Relaxed point defects in K2SnZnO3 (P213)

Each is one defect in a periodic cell, named by the atoms that it adds and removes. Nearby atoms may have rearranged, and its site needn't be the most stable one. Unless it was free, the lattice is the bulk crystal's, which may come from another functional.

Sn in place of one O atom (K16O23Sn9Zn8, charge -2), loosely relaxed in r2SCAN:
56
Lattice="8.3724 8.3724 0 8.3724 0 -8.3724 0 8.3724 -8.3724" pbc="T T T"
K 10.19 10.273 -14.754
O 8.139 8.421 -14.592
K 14.822 14.5 -14.539
K 13.295 11.122 -14.191
Zn 8.936 7.859 -12.937
O 12.426 14.714 -12.863
Sn 8.358 4.236 -12.575
O 10.621 8.603 -12.541
O 14.686 12.469 -12.502
O 8.334 6.253 -12.183
Zn 13.15 13.316 -11.856
K 10.572 10.673 -10.85
K 10.653 6.378 -10.616
O 13.025 7.908 -10.467
K 14.741 10.473 -10.507
K 10.503 14.736 -10.524
O 4.419 8.227 -10.418
O 12.271 12.567 -10.395
K 6.175 10.598 -10.287
K 6.601 6.635 -10.158
Zn 12.291 8.786 -8.986
Sn 8.783 8.824 -8.867
O 9.019 10.876 -8.784
O 6.389 4.44 -8.688
Zn 3.782 8.819 -8.716
O 8.454 1.938 -8.632
Sn 12.77 12.394 -8.436
O 13.021 10.375 -8.288
O 6.16 12.558 -8.281
O 2.104 8.007 -8.229
O 10.673 8.206 -8.25
Sn 0.084 8.3 -8.249
O 3.747 10.643 -8.182
Zn 7.883 3.589 -7.947
Zn 7.692 11.522 -7.449
Sn 7.074 8.918 -6.604
O 8.633 4.268 -6.362
K 2.242 6.078 -6.425
K 10.452 6.322 -6.402
K 10.486 10.41 -6.448
K 6.285 5.838 -6.248
O 8.578 12.775 -6.212
K 6.184 1.822 -6.093
O 4.128 6.256 -4.569
Zn 8.582 7.982 -4.638
O 6.344 3.825 -4.311
Sn 8.376 4.182 -4.318
Sn 4.294 8.252 -4.116
Sn 12.376 8.345 -4.056
O 10.343 8.513 -3.99
O 8.322 6.17 -3.921
Zn 4.762 4.701 -3.755
O 3.99 4.021 -2.199
K 2 2.151 -2.134
K 6.61 6.115 -1.829
Sn 4.137 4.234 -0.173

Sn in place of one O atom (K16O23Sn9Zn8, charge +1, atomic moments summing to 0.6 μB), loosely relaxed in r2SCAN:
56
Lattice="8.3724 8.3724 0 8.3724 0 -8.3724 0 8.3724 -8.3724" pbc="T T T"
K 10.228 10.311 -14.878
O 8.153 8.513 -14.657
K 14.716 14.769 -14.454
K 13.322 11.054 -14.192
Zn 8.994 7.846 -13.112
O 12.337 14.657 -12.832
O 10.698 8.6 -12.726
Sn 8.368 4.427 -12.625
O 14.723 12.529 -12.628
Sn 4.123 8.267 -12.374
O 8.321 6.417 -12.115
Zn 13.136 13.25 -11.915
K 10.59 10.533 -10.981
K 10.681 6.336 -10.674
O 12.869 8.063 -10.542
K 14.696 10.52 -10.493
O 12.364 12.31 -10.503
K 10.559 14.646 -10.487
O 4.507 8.08 -10.376
K 6.06 10.5 -10.45
K 6.582 6.476 -10.131
Zn 12.19 8.813 -8.977
Sn 8.69 8.74 -8.859
Zn 3.638 8.86 -8.905
O 8.462 1.987 -8.695
O 6.298 12.535 -8.661
O 6.313 4.371 -8.584
Sn 12.687 12.354 -8.492
O 2.054 8.04 -8.31
O 10.532 8.189 -8.266
Sn 0.041 8.347 -8.315
O 3.984 10.576 -8.216
O 12.834 10.347 -8.14
Zn 7.871 3.572 -7.907
O 8.452 10.328 -7.48
Zn 7.7 12.128 -7.532
K 2.378 6.158 -6.533
K 10.497 6.211 -6.438
O 8.637 4.26 -6.327
K 6.292 5.801 -6.263
Sn 7.355 8.854 -6.336
O 8.558 13.147 -6.254
K 10.743 10.374 -6.198
K 6.176 1.841 -6.112
O 4.151 6.17 -4.586
Zn 8.836 7.931 -4.396
O 6.36 3.807 -4.338
Sn 8.374 4.176 -4.295
Sn 4.31 8.149 -4.212
O 8.32 6.183 -3.923
O 10.491 8.631 -3.893
Zn 4.778 4.619 -3.751
K 1.899 2.298 -2.205
O 3.909 4.042 -2.21
K 6.517 6.289 -1.94
Sn 4.241 4.187 -0.225

Sn in place of one O atom (K16O23Sn9Zn8, charge -1, atomic moments summing to 0.6 μB), loosely relaxed in r2SCAN:
56
Lattice="8.3724 8.3724 0 8.3724 0 -8.3724 0 8.3724 -8.3724" pbc="T T T"
K 10.196 10.301 -14.819
O 8.134 8.473 -14.661
K 14.804 14.563 -14.533
K 13.21 11.213 -14.174
Zn 8.981 7.864 -13.074
O 12.452 14.673 -12.842
Sn 8.368 4.275 -12.636
O 10.61 8.652 -12.563
O 14.705 12.493 -12.494
Sn 4.089 8.299 -12.388
O 8.36 6.298 -12.28
Zn 13.127 13.257 -11.829
K 10.447 10.58 -10.728
K 10.638 6.378 -10.649
O 12.957 7.997 -10.524
K 14.718 10.469 -10.523
K 10.54 14.66 -10.485
O 4.528 8.15 -10.384
O 12.247 12.45 -10.405
K 6.649 6.52 -10.3
K 6.195 10.573 -10.29
Zn 12.248 8.787 -8.977
Zn 3.636 8.855 -8.887
O 8.488 1.994 -8.675
O 6.367 4.459 -8.664
O 8.811 10.652 -8.71
Sn 8.678 8.602 -8.64
Sn 12.761 12.378 -8.436
O 2.064 8.002 -8.269
Sn 0.053 8.352 -8.315
O 12.99 10.359 -8.252
O 6.154 12.59 -8.332
O 10.657 8.192 -8.182
O 3.848 10.597 -8.213
Zn 7.879 3.611 -7.948
Zn 7.658 11.647 -7.498
K 2.253 6.063 -6.488
K 10.561 10.408 -6.45
O 8.633 4.308 -6.369
K 6.367 5.957 -6.28
K 10.488 6.293 -6.334
O 8.567 12.832 -6.274
K 6.171 1.835 -6.095
Sn 7.299 9.149 -6.142
O 4.118 6.247 -4.612
O 6.346 3.843 -4.355
Zn 8.698 7.933 -4.386
Sn 8.379 4.136 -4.333
Sn 4.259 8.237 -4.175
O 10.454 8.5 -3.855
Zn 4.761 4.687 -3.802
O 8.393 6.103 -3.848
K 1.943 2.257 -2.231
O 3.983 4.039 -2.23
K 6.552 6.166 -1.871
Sn 4.126 4.214 -0.21

Sn in place of one K atom (K15O24Sn9Zn8, charge +3), loosely relaxed in r2SCAN:
56
Lattice="8.3724 8.3724 0 8.3724 0 -8.3724 0 8.3724 -8.3724" pbc="T T T"
Sn 10.043 10.04 -15.083
O 8.248 8.816 -14.763
K 14.511 14.556 -14.58
O 10.549 9.064 -13.305
Zn 8.953 7.92 -13.199
Sn 8.342 4.487 -12.786
O 14.719 12.452 -12.724
O 12.382 14.711 -12.678
O 8.293 6.506 -12.271
Sn 3.977 8.335 -12.281
Zn 13.163 13.165 -11.957
K 10.484 10.592 -10.768
O 12.402 8.352 -10.626
K 14.554 10.548 -10.594
K 10.549 14.531 -10.57
K 10.515 6.351 -10.467
K 6.28 10.514 -10.406
O 12.452 12.402 -10.399
O 4.468 8.289 -10.254
K 6.531 6.527 -10.212
Zn 12.041 8.892 -8.817
Zn 3.557 8.953 -8.832
O 8.815 10.582 -8.596
O 8.816 1.992 -8.509
Sn 4.477 3.966 -8.4
O 6.499 4.475 -8.441
O 6.122 12.391 -8.392
Sn 8.576 8.58 -8.187
O 13.116 10.317 -8.248
O 10.569 8.121 -7.962
O 1.991 8.249 -7.942
Zn 7.923 3.552 -7.799
Zn 7.935 12.048 -7.846
O 3.454 10.545 -7.683
K 2.408 6.011 -6.549
O 8.484 13.149 -6.432
K 10.588 5.972 -6.278
K 10.458 10.438 -6.285
O 9.073 3.454 -6.206
K 6.352 6.29 -6.229
O 8.115 8.76 -6.19
K 5.979 10.474 -6.158
K 6.007 1.837 -5.97
Zn 8.898 7.923 -4.715
O 6.257 4.009 -4.501
O 3.876 6.259 -4.378
O 8.377 6.114 -4.332
Sn 4.172 8.271 -4.26
Sn 8.27 4.109 -4.205
Zn 4.616 4.621 -3.768
O 10.33 8.516 -3.662
K 1.836 2.409 -2.379
O 4.01 3.876 -2.129
K 6.321 6.316 -2.058
Sn 4.119 4.169 -0.116
Sn 8.339 8.341 -0.043

Sn in place of one K atom (K15O24Sn9Zn8, charge +1), loosely relaxed in r2SCAN:
56
Lattice="8.3724 8.3724 0 8.3724 0 -8.3724 0 8.3724 -8.3724" pbc="T T T"
Sn 8.694 8.603 -16.525
Sn 10.738 10.448 -14.982
O 7.929 8.382 -14.691
K 14.674 14.526 -14.571
Zn 8.831 7.812 -13.131
O 14.6 12.248 -12.856
O 12.41 14.654 -12.775
Sn 16.612 12.609 -12.715
Sn 12.344 8.256 -12.494
O 8.112 6.235 -12.365
Sn 4.11 8.265 -12.325
O 10.334 8.467 -12.259
Zn 13.071 13.024 -12.095
K 10.231 10.634 -10.757
K 14.466 10.419 -10.681
K 10.536 14.544 -10.668
K 10.451 6.354 -10.553
O 12.793 8.187 -10.493
K 6.29 10.626 -10.499
O 12.303 12.303 -10.533
K 6.469 6.366 -10.3
O 4.302 7.965 -10.272
O 6.503 4.005 -8.943
Zn 11.991 8.891 -8.946
Zn 3.723 8.837 -8.8
O 8.473 10.438 -8.726
Sn 12.849 12.402 -8.567
O 6.278 12.733 -8.617
Sn 8.424 8.446 -8.254
O 10.437 8.127 -8.219
O 12.668 10.429 -8.099
O 9.142 2.274 -8.029
O 3.982 10.585 -8.033
Zn 7.872 12.004 -7.895
Zn 7.951 3.816 -7.816
O 2.317 8.467 -7.498
K 2.33 5.956 -6.455
O 8.468 4.821 -6.356
K 10.7 6.198 -6.434
K 10.394 10.366 -6.382
O 8.622 12.741 -6.357
O 8.134 8.655 -6.229
K 6.047 10.298 -6.206
K 6.058 1.92 -6.106
K 6.289 6.383 -6.113
Zn 8.874 7.899 -4.677
O 3.967 6.246 -4.457
O 6.274 3.96 -4.413
Sn 8.275 4.388 -4.373
O 10.476 8.611 -3.961
O 8.172 6.371 -3.834
Zn 4.709 4.709 -3.704
K 1.895 2.294 -2.272
O 3.968 3.899 -2.171
K 6.484 6.532 -1.852
Sn 4.261 4.254 -0.206

Sn in place of one K atom (K15O24Sn9Zn8, charge +2, atomic moments summing to 0.8 μB), loosely relaxed in r2SCAN:
56
Lattice="8.3724 8.3724 0 8.3724 0 -8.3724 0 8.3724 -8.3724" pbc="T T T"
Sn 8.457 8.462 -16.671
Sn 10.169 10.172 -14.954
O 8.333 8.872 -14.656
K 14.547 14.521 -14.602
Zn 8.946 7.862 -13.131
O 10.577 8.85 -13.03
O 14.674 12.393 -12.765
Sn 16.679 12.78 -12.753
O 12.349 14.67 -12.736
Sn 12.377 16.675 -12.361
O 8.203 6.424 -12.291
Zn 13.119 13.121 -12.003
K 10.443 10.556 -10.776
K 14.512 10.523 -10.569
K 10.529 14.563 -10.608
K 10.541 6.328 -10.502
O 12.552 8.219 -10.538
K 6.241 10.542 -10.426
O 12.393 12.363 -10.447
O 4.445 8.205 -10.339
K 6.5 6.505 -10.243
Zn 3.622 8.946 -8.891
Zn 12.041 8.86 -8.818
O 8.799 10.557 -8.602
O 6.414 4.461 -8.531
O 6.212 12.541 -8.518
O 8.869 2.101 -8.431
Sn 12.771 12.364 -8.441
Sn 8.564 8.561 -8.212
O 13.02 10.349 -8.219
O 10.547 8.108 -7.98
O 2.096 8.329 -7.89
O 3.722 10.575 -7.898
Zn 7.936 12.046 -7.874
Zn 7.861 3.619 -7.811
K 2.378 6.051 -6.531
O 8.522 13.047 -6.394
K 10.554 5.965 -6.318
K 10.442 10.422 -6.3
O 8.85 3.721 -6.177
K 6.338 6.254 -6.208
O 8.093 8.713 -6.224
K 5.972 10.43 -6.197
K 6.05 1.863 -6.004
Zn 8.867 7.916 -4.718
O 6.233 3.981 -4.483
O 3.881 6.237 -4.408
Sn 8.238 4.167 -4.194
O 8.245 6.2 -4.169
Sn 4.184 8.239 -4.2
O 10.361 8.549 -3.77
Zn 4.64 4.653 -3.737
K 1.861 2.374 -2.338
O 3.979 3.893 -2.144
K 6.382 6.375 -1.995
Sn 4.181 4.181 -0.14

Sn in place of one Zn atom (K16O24Sn9Zn7, charge +2), loosely relaxed in r2SCAN:
56
Lattice="8.3724 8.3724 0 8.3724 0 -8.3724 0 8.3724 -8.3724" pbc="T T T"
Sn 8.531 8.533 -16.607
K 10.411 10.417 -14.697
O 8.111 8.616 -14.617
K 14.791 14.671 -14.601
Zn 8.883 7.872 -13.076
O 12.462 14.602 -12.832
O 14.611 12.284 -12.655
Sn 16.659 12.656 -12.667
Sn 12.632 12.623 -12.519
Sn 12.448 16.656 -12.474
Sn 12.436 8.313 -12.417
O 8.216 6.28 -12.342
O 10.438 8.614 -12.336
K 10.218 10.603 -10.566
K 6.282 6.27 -10.478
K 10.496 6.382 -10.533
O 4.414 8.192 -10.478
O 12.287 12.449 -10.545
K 10.512 14.78 -10.466
O 12.864 8.217 -10.442
K 6.23 10.493 -10.38
K 14.66 10.517 -10.334
Zn 3.684 8.865 -8.893
Zn 12.046 8.895 -8.895
O 8.628 2.154 -8.631
O 8.433 10.446 -8.614
O 6.273 4.414 -8.54
Sn 12.653 12.449 -8.49
O 6.299 12.87 -8.524
Sn 4.335 12.432 -8.424
O 10.45 8.146 -8.265
Sn 8.424 8.421 -8.314
O 4.418 10.434 -8.168
O 2.148 8.117 -8.129
O 12.731 10.461 -8.119
Zn 7.868 3.69 -7.866
Zn 7.846 12.049 -7.847
K 10.59 6.168 -6.518
K 2.297 6.091 -6.411
K 10.35 10.345 -6.393
O 8.578 4.425 -6.294
O 8.13 8.446 -6.289
O 8.632 12.733 -6.29
K 6.364 6.205 -6.234
K 6.094 1.989 -6.077
K 6.171 10.214 -6.147
Zn 8.887 7.838 -4.686
O 4.097 6.317 -4.445
Sn 8.313 4.316 -4.288
O 6.31 3.908 -4.209
O 10.451 8.618 -3.997
O 8.221 6.292 -3.858
Zn 4.764 4.775 -3.599
K 1.983 2.313 -2.278
O 3.882 4.206 -2.027
K 6.494 6.498 -1.871

Sn in place of one Zn atom (K16O24Sn9Zn7, charge +1, atomic moments summing to 0.7 μB), loosely relaxed in r2SCAN:
56
Lattice="8.3724 8.3724 0 8.3724 0 -8.3724 0 8.3724 -8.3724" pbc="T T T"
Sn 8.513 8.518 -16.62
K 10.413 10.42 -14.696
O 8.115 8.61 -14.619
K 14.795 14.653 -14.587
Zn 8.894 7.885 -13.072
O 12.469 14.61 -12.798
Sn 16.669 12.654 -12.659
O 14.621 12.324 -12.649
Sn 12.613 12.603 -12.533
Sn 12.454 16.66 -12.471
Sn 12.462 8.311 -12.44
O 8.226 6.285 -12.344
O 10.454 8.616 -12.328
K 10.243 10.613 -10.571
K 6.256 6.246 -10.502
K 10.515 6.375 -10.541
O 4.41 8.207 -10.469
O 12.328 12.46 -10.528
K 10.525 14.783 -10.477
O 12.864 8.225 -10.448
K 6.216 10.516 -10.379
K 14.648 10.533 -10.33
Zn 3.688 8.883 -8.876
Zn 12.045 8.888 -8.896
O 8.621 2.15 -8.623
O 8.449 10.442 -8.62
O 6.279 4.409 -8.528
Sn 12.651 12.463 -8.475
O 6.294 12.871 -8.517
Sn 4.311 12.461 -8.427
O 10.451 8.133 -8.261
Sn 8.421 8.413 -8.325
O 4.425 10.454 -8.159
O 2.142 8.127 -8.134
O 12.717 10.463 -8.121
Zn 7.881 3.693 -7.851
Zn 7.847 12.045 -7.858
K 10.598 6.164 -6.492
K 2.28 6.102 -6.413
K 10.344 10.342 -6.397
O 8.582 4.431 -6.276
O 8.122 8.456 -6.297
O 8.626 12.727 -6.293
K 6.362 6.195 -6.219
K 6.102 1.984 -6.091
K 6.168 10.242 -6.137
Zn 8.876 7.838 -4.694
O 4.076 6.305 -4.451
Sn 8.31 4.295 -4.261
O 6.297 3.91 -4.246
O 10.448 8.613 -4.011
O 8.222 6.289 -3.861
Zn 4.747 4.757 -3.62
K 1.978 2.292 -2.268
O 3.893 4.157 -2.049
K 6.479 6.484 -1.885
